Relaxed structures from a DFT study of Ta(NH3)Br adsorbed on N-terminated ε-TaN(10-11)

They can include metastable forms and reference structures, such as a clean host or a free molecule. Learned potentials proposed many of the starting structures, and made any amorphous part.

A slab (BrH3N49Ta49), relaxed in rev-vdW-DF2 with the first 56 atoms held:
102
Lattice="10.7408 0 0 0 10.4199 0 0 0 25" pbc="T T F"
N 3.712 1.023 6
N 9.083 3.628 6
N 3.712 6.233 6
N 9.083 8.838 6
Ta 5.541 0 6.553
Ta 0.17 2.605 6.553
Ta 5.541 5.21 6.553
Ta 0.17 7.815 6.553
Ta 2.224 0 6.961
N 7.594 0.559 6.961
Ta 7.594 2.605 6.961
N 2.224 3.164 6.961
Ta 2.224 5.21 6.961
N 7.594 5.769 6.961
Ta 7.594 7.815 6.961
N 2.224 8.374 6.961
Ta 9.648 0 7.369
Ta 4.277 2.605 7.369
Ta 9.648 5.21 7.369
Ta 4.277 7.815 7.369
N 0.735 1.023 7.922
N 6.106 3.628 7.922
N 0.735 6.233 7.922
N 6.106 8.838 7.922
N 5.292 1.023 8.447
N 10.662 3.628 8.447
N 5.292 6.233 8.447
N 10.662 8.838 8.447
Ta 7.12 0 9
Ta 1.75 2.605 9
Ta 7.12 5.21 9
Ta 1.75 7.815 9
Ta 3.803 0 9.408
N 9.174 0.559 9.408
Ta 9.174 2.605 9.408
N 3.803 3.164 9.408
Ta 3.803 5.21 9.408
N 9.174 5.769 9.408
Ta 9.174 7.815 9.408
N 3.803 8.374 9.408
Ta 0.486 0 9.816
Ta 5.857 2.605 9.816
Ta 0.486 5.21 9.816
Ta 5.857 7.815 9.816
N 2.315 1.023 10.369
N 7.685 3.628 10.369
N 2.315 6.233 10.369
N 7.685 8.838 10.369
N 6.872 1.023 10.894
N 1.501 3.628 10.894
N 6.872 6.233 10.894
N 1.501 8.838 10.894
Ta 8.7 0 11.447
Ta 3.33 2.605 11.447
Ta 8.7 5.21 11.447
Ta 3.33 7.815 11.447
N 0.007 0.549 11.85
N 5.393 3.167 11.84
Ta 0.027 7.79 11.85
Ta 0.013 2.591 11.853
Ta 5.389 5.201 11.856
N 0.011 5.751 11.857
N 5.385 8.377 11.86
Ta 5.393 10.418 11.866
Ta 7.447 2.596 12.279
Ta 2.067 5.219 12.263
Ta 7.442 7.814 12.269
Ta 2.057 10.412 12.262
N 3.879 1.022 12.785
N 9.271 3.616 12.807
N 3.903 6.236 12.804
N 9.285 8.821 12.789
N 8.432 0.977 13.34
N 3.031 3.621 13.328
N 8.406 6.205 13.339
N 3.048 8.826 13.342
Ta 4.893 2.644 13.878
Ta 10.36 5.189 13.936
Ta 4.972 7.85 13.94
Ta 10.355 10.399 13.922
N 1.624 0.554 14.343
Ta 1.508 2.577 14.269
N 7.003 3.194 14.323
Ta 6.855 5.241 14.293
N 1.634 5.794 14.319
Ta 1.505 7.804 14.27
N 7.024 8.406 14.335
Ta 6.902 10.416 14.309
Ta 3.699 0.057 14.584
Ta 3.726 5.248 14.605
Ta 9.098 7.836 14.595
Ta 9.088 2.54 14.683
N 0.053 3.571 15.128
N 5.374 6.231 15.163
N 0.007 8.775 15.166
N 5.322 1.065 15.337
Ta 6.553 2.357 16.131
Br 8.783 2.55 17.456
H 4.491 2.395 18.018
N 5.492 2.237 18.184
H 5.596 1.314 18.621
H 5.811 2.932 18.866

A slab (BrH3N49Ta49), relaxed in rev-vdW-DF2 with the first 56 atoms held:
102
Lattice="10.7408 0 0 0 10.4199 0 0 0 25" pbc="T T F"
N 3.712 1.023 6
N 9.083 3.628 6
N 3.712 6.233 6
N 9.083 8.838 6
Ta 5.541 0 6.553
Ta 0.17 2.605 6.553
Ta 5.541 5.21 6.553
Ta 0.17 7.815 6.553
Ta 2.224 0 6.961
N 7.594 0.559 6.961
Ta 7.594 2.605 6.961
N 2.224 3.164 6.961
Ta 2.224 5.21 6.961
N 7.594 5.769 6.961
Ta 7.594 7.815 6.961
N 2.224 8.374 6.961
Ta 9.648 0 7.369
Ta 4.277 2.605 7.369
Ta 9.648 5.21 7.369
Ta 4.277 7.815 7.369
N 0.735 1.023 7.922
N 6.106 3.628 7.922
N 0.735 6.233 7.922
N 6.106 8.838 7.922
N 5.292 1.023 8.447
N 10.662 3.628 8.447
N 5.292 6.233 8.447
N 10.662 8.838 8.447
Ta 7.12 0 9
Ta 1.75 2.605 9
Ta 7.12 5.21 9
Ta 1.75 7.815 9
Ta 3.803 0 9.408
N 9.174 0.559 9.408
Ta 9.174 2.605 9.408
N 3.803 3.164 9.408
Ta 3.803 5.21 9.408
N 9.174 5.769 9.408
Ta 9.174 7.815 9.408
N 3.803 8.374 9.408
Ta 0.486 0 9.816
Ta 5.857 2.605 9.816
Ta 0.486 5.21 9.816
Ta 5.857 7.815 9.816
N 2.315 1.023 10.369
N 7.685 3.628 10.369
N 2.315 6.233 10.369
N 7.685 8.838 10.369
N 6.872 1.023 10.894
N 1.501 3.628 10.894
N 6.872 6.233 10.894
N 1.501 8.838 10.894
Ta 8.7 0 11.447
Ta 3.33 2.605 11.447
Ta 8.7 5.21 11.447
Ta 3.33 7.815 11.447
N 0.018 0.564 11.839
Ta 5.399 5.183 11.849
Ta 0.019 2.598 11.854
N 5.381 3.145 11.862
N 0.014 5.766 11.857
Ta 0.023 7.808 11.86
N 5.383 8.37 11.854
Ta 5.382 10.412 11.857
Ta 7.433 2.607 12.269
Ta 2.075 5.208 12.264
Ta 7.434 7.812 12.271
Ta 2.071 10.412 12.268
N 3.889 1.021 12.801
N 9.267 3.627 12.806
N 3.92 6.217 12.785
N 9.265 8.843 12.79
N 8.398 1.013 13.338
N 3.041 3.601 13.335
N 8.419 6.222 13.349
N 3.07 8.793 13.335
Ta 10.28 0.054 13.89
Ta 4.976 2.577 13.941
Ta 10.341 5.255 13.935
Ta 4.992 7.791 13.927
N 1.601 0.582 14.28
Ta 1.483 2.646 14.281
N 6.994 3.181 14.324
Ta 6.879 5.192 14.27
N 1.656 5.79 14.324
Ta 1.537 7.797 14.269
N 7.013 8.387 14.336
Ta 6.859 10.397 14.283
Ta 9.098 2.642 14.608
Ta 3.732 5.232 14.589
Ta 9.13 7.88 14.589
Ta 3.689 10.36 14.676
N 0.002 3.64 15.143
N 5.365 0.933 15.165
N 5.386 6.167 15.164
N 0.032 8.882 15.317
Ta 1.227 10.281 16.169
H 0.966 7.887 17.706
H 2.534 8.411 17.754
N 1.558 8.717 17.827
Br 1.398 1.617 17.954
H 1.412 9.089 18.772

A slab (BrH3N49Ta49), relaxed in rev-vdW-DF2 with the first 56 atoms held:
102
Lattice="10.7408 0 0 0 10.4199 0 0 0 25" pbc="T T F"
N 3.712 1.023 6
N 9.083 3.628 6
N 3.712 6.233 6
N 9.083 8.838 6
Ta 5.541 0 6.553
Ta 0.17 2.605 6.553
Ta 5.541 5.21 6.553
Ta 0.17 7.815 6.553
Ta 2.224 0 6.961
N 7.594 0.559 6.961
Ta 7.594 2.605 6.961
N 2.224 3.164 6.961
Ta 2.224 5.21 6.961
N 7.594 5.769 6.961
Ta 7.594 7.815 6.961
N 2.224 8.374 6.961
Ta 9.648 0 7.369
Ta 4.277 2.605 7.369
Ta 9.648 5.21 7.369
Ta 4.277 7.815 7.369
N 0.735 1.023 7.922
N 6.106 3.628 7.922
N 0.735 6.233 7.922
N 6.106 8.838 7.922
N 5.292 1.023 8.447
N 10.662 3.628 8.447
N 5.292 6.233 8.447
N 10.662 8.838 8.447
Ta 7.12 0 9
Ta 1.75 2.605 9
Ta 7.12 5.21 9
Ta 1.75 7.815 9
Ta 3.803 0 9.408
N 9.174 0.559 9.408
Ta 9.174 2.605 9.408
N 3.803 3.164 9.408
Ta 3.803 5.21 9.408
N 9.174 5.769 9.408
Ta 9.174 7.815 9.408
N 3.803 8.374 9.408
Ta 0.486 0 9.816
Ta 5.857 2.605 9.816
Ta 0.486 5.21 9.816
Ta 5.857 7.815 9.816
N 2.315 1.023 10.369
N 7.685 3.628 10.369
N 2.315 6.233 10.369
N 7.685 8.838 10.369
N 6.872 1.023 10.894
N 1.501 3.628 10.894
N 6.872 6.233 10.894
N 1.501 8.838 10.894
Ta 8.7 0 11.447
Ta 3.33 2.605 11.447
Ta 8.7 5.21 11.447
Ta 3.33 7.815 11.447
N 0.018 0.564 11.839
Ta 5.399 5.183 11.849
Ta 0.019 2.598 11.854
N 5.381 3.145 11.862
N 0.014 5.766 11.857
Ta 0.023 7.809 11.86
N 5.383 8.37 11.854
Ta 5.382 10.412 11.857
Ta 7.433 2.607 12.269
Ta 2.075 5.208 12.264
Ta 7.434 7.812 12.271
Ta 2.071 10.412 12.268
N 3.889 1.021 12.801
N 9.267 3.627 12.806
N 3.92 6.217 12.785
N 9.265 8.843 12.79
N 8.398 1.013 13.338
N 3.041 3.601 13.335
N 8.419 6.221 13.349
N 3.07 8.792 13.335
Ta 10.28 0.054 13.889
Ta 4.976 2.577 13.941
Ta 10.341 5.255 13.935
Ta 4.992 7.791 13.927
N 1.601 0.582 14.28
Ta 1.483 2.646 14.281
N 6.994 3.181 14.324
Ta 6.879 5.192 14.27
N 1.656 5.79 14.324
Ta 1.537 7.797 14.269
N 7.013 8.387 14.336
Ta 6.859 10.397 14.283
Ta 9.098 2.642 14.608
Ta 3.732 5.232 14.589
Ta 9.13 7.88 14.589
Ta 3.689 10.36 14.676
N 0.002 3.64 15.143
N 5.365 0.933 15.165
N 5.386 6.167 15.165
N 0.032 8.882 15.317
Ta 1.227 10.281 16.169
H 1.03 7.858 17.667
H 2.552 8.483 17.828
N 1.555 8.723 17.834
Br 1.397 1.617 17.954
H 1.32 9.074 18.769

A slab (BrH3N49Ta49), relaxed in rev-vdW-DF2 with the first 56 atoms held:
102
Lattice="10.7408 0 0 0 10.4199 0 0 0 25" pbc="T T F"
N 3.712 1.023 6
N 9.083 3.628 6
N 3.712 6.233 6
N 9.083 8.838 6
Ta 5.541 0 6.553
Ta 0.17 2.605 6.553
Ta 5.541 5.21 6.553
Ta 0.17 7.815 6.553
Ta 2.224 0 6.961
N 7.594 0.559 6.961
Ta 7.594 2.605 6.961
N 2.224 3.164 6.961
Ta 2.224 5.21 6.961
N 7.594 5.769 6.961
Ta 7.594 7.815 6.961
N 2.224 8.374 6.961
Ta 9.648 0 7.369
Ta 4.277 2.605 7.369
Ta 9.648 5.21 7.369
Ta 4.277 7.815 7.369
N 0.735 1.023 7.922
N 6.106 3.628 7.922
N 0.735 6.233 7.922
N 6.106 8.838 7.922
N 5.292 1.023 8.447
N 10.662 3.628 8.447
N 5.292 6.233 8.447
N 10.662 8.838 8.447
Ta 7.12 0 9
Ta 1.75 2.605 9
Ta 7.12 5.21 9
Ta 1.75 7.815 9
Ta 3.803 0 9.408
N 9.174 0.559 9.408
Ta 9.174 2.605 9.408
N 3.803 3.164 9.408
Ta 3.803 5.21 9.408
N 9.174 5.769 9.408
Ta 9.174 7.815 9.408
N 3.803 8.374 9.408
Ta 0.486 0 9.816
Ta 5.857 2.605 9.816
Ta 0.486 5.21 9.816
Ta 5.857 7.815 9.816
N 2.315 1.023 10.369
N 7.685 3.628 10.369
N 2.315 6.233 10.369
N 7.685 8.838 10.369
N 6.872 1.023 10.894
N 1.501 3.628 10.894
N 6.872 6.233 10.894
N 1.501 8.838 10.894
Ta 8.7 0 11.447
Ta 3.33 2.605 11.447
Ta 8.7 5.21 11.447
Ta 3.33 7.815 11.447
Ta 0.029 2.578 11.849
N 5.387 8.379 11.837
Ta 5.384 10.414 11.847
N 0.011 0.539 11.863
N 5.384 3.159 11.859
Ta 5.396 5.201 11.862
N 0.013 5.767 11.854
Ta 0.01 7.809 11.859
Ta 2.062 0.001 12.27
Ta 7.445 2.606 12.264
Ta 2.066 5.208 12.273
Ta 7.439 7.805 12.267
N 3.898 1.023 12.807
N 9.291 3.614 12.785
N 3.897 6.235 12.793
N 9.255 8.836 12.805
N 8.418 1.004 13.321
N 8.439 6.189 13.341
N 3.022 8.823 13.341
N 3.052 3.617 13.353
Ta 4.976 2.636 13.94
Ta 10.366 5.184 13.926
Ta 4.91 7.869 13.884
Ta 10.34 10.391 13.944
Ta 6.867 0.032 14.242
N 1.622 0.572 14.325
Ta 1.513 2.584 14.271
N 7.027 3.178 14.332
Ta 6.915 5.19 14.276
N 1.642 5.784 14.336
Ta 1.478 7.794 14.287
N 6.956 8.405 14.277
Ta 3.725 0.032 14.605
Ta 9.102 2.627 14.593
Ta 3.758 5.273 14.59
Ta 9.035 7.767 14.688
N 5.395 1.003 15.165
N 0.017 3.562 15.16
N 10.725 8.748 15.172
N 5.418 6.275 15.295
Ta 6.594 7.63 16.21
H 6.256 10.39 17.046
N 6.712 9.566 17.47
H 7.693 9.814 17.648
Br 6.901 6.415 18.378
H 6.269 9.384 18.379

A slab (BrH3N49Ta49), relaxed in rev-vdW-DF2 with the first 56 atoms held:
102
Lattice="10.7408 0 0 0 10.4199 0 0 0 25" pbc="T T F"
N 3.712 1.023 6
N 9.083 3.628 6
N 3.712 6.233 6
N 9.083 8.838 6
Ta 5.541 0 6.553
Ta 0.17 2.605 6.553
Ta 5.541 5.21 6.553
Ta 0.17 7.815 6.553
Ta 2.224 0 6.961
N 7.594 0.559 6.961
Ta 7.594 2.605 6.961
N 2.224 3.164 6.961
Ta 2.224 5.21 6.961
N 7.594 5.769 6.961
Ta 7.594 7.815 6.961
N 2.224 8.374 6.961
Ta 9.648 0 7.369
Ta 4.277 2.605 7.369
Ta 9.648 5.21 7.369
Ta 4.277 7.815 7.369
N 0.735 1.023 7.922
N 6.106 3.628 7.922
N 0.735 6.233 7.922
N 6.106 8.838 7.922
N 5.292 1.023 8.447
N 10.662 3.628 8.447
N 5.292 6.233 8.447
N 10.662 8.838 8.447
Ta 7.12 0 9
Ta 1.75 2.605 9
Ta 7.12 5.21 9
Ta 1.75 7.815 9
Ta 3.803 0 9.408
N 9.174 0.559 9.408
Ta 9.174 2.605 9.408
N 3.803 3.164 9.408
Ta 3.803 5.21 9.408
N 9.174 5.769 9.408
Ta 9.174 7.815 9.408
N 3.803 8.374 9.408
Ta 0.486 0 9.816
Ta 5.857 2.605 9.816
Ta 0.486 5.21 9.816
Ta 5.857 7.815 9.816
N 2.315 1.023 10.369
N 7.685 3.628 10.369
N 2.315 6.233 10.369
N 7.685 8.838 10.369
N 6.872 1.023 10.894
N 1.501 3.628 10.894
N 6.872 6.233 10.894
N 1.501 8.838 10.894
Ta 8.7 0 11.447
Ta 3.33 2.605 11.447
Ta 8.7 5.21 11.447
Ta 3.33 7.815 11.447
N 0.018 0.564 11.839
Ta 5.399 5.183 11.849
Ta 0.019 2.598 11.854
N 5.381 3.145 11.862
N 0.013 5.766 11.857
Ta 0.023 7.809 11.86
N 5.383 8.37 11.854
Ta 5.382 10.412 11.857
Ta 7.433 2.607 12.269
Ta 2.075 5.208 12.264
Ta 7.434 7.812 12.271
Ta 2.071 10.412 12.268
N 3.889 1.021 12.801
N 9.267 3.627 12.806
N 3.92 6.217 12.785
N 9.265 8.843 12.79
N 8.398 1.013 13.338
N 3.041 3.601 13.335
N 8.419 6.221 13.349
N 3.07 8.792 13.335
Ta 10.28 0.054 13.889
Ta 4.976 2.577 13.941
Ta 10.341 5.255 13.935
Ta 4.992 7.79 13.927
N 1.601 0.582 14.279
Ta 1.483 2.646 14.281
N 6.994 3.181 14.324
Ta 6.879 5.192 14.27
N 1.656 5.79 14.324
Ta 1.537 7.797 14.269
N 7.013 8.387 14.336
Ta 6.859 10.397 14.283
Ta 9.098 2.642 14.608
Ta 3.732 5.232 14.589
Ta 9.13 7.88 14.589
Ta 3.689 10.36 14.676
N 0.002 3.64 15.143
N 5.365 0.933 15.165
N 5.386 6.167 15.164
N 0.032 8.883 15.317
Ta 1.227 10.281 16.169
H 1.024 7.859 17.664
H 2.545 8.486 17.838
N 1.548 8.725 17.836
Br 1.401 1.62 17.951
H 1.304 9.075 18.769
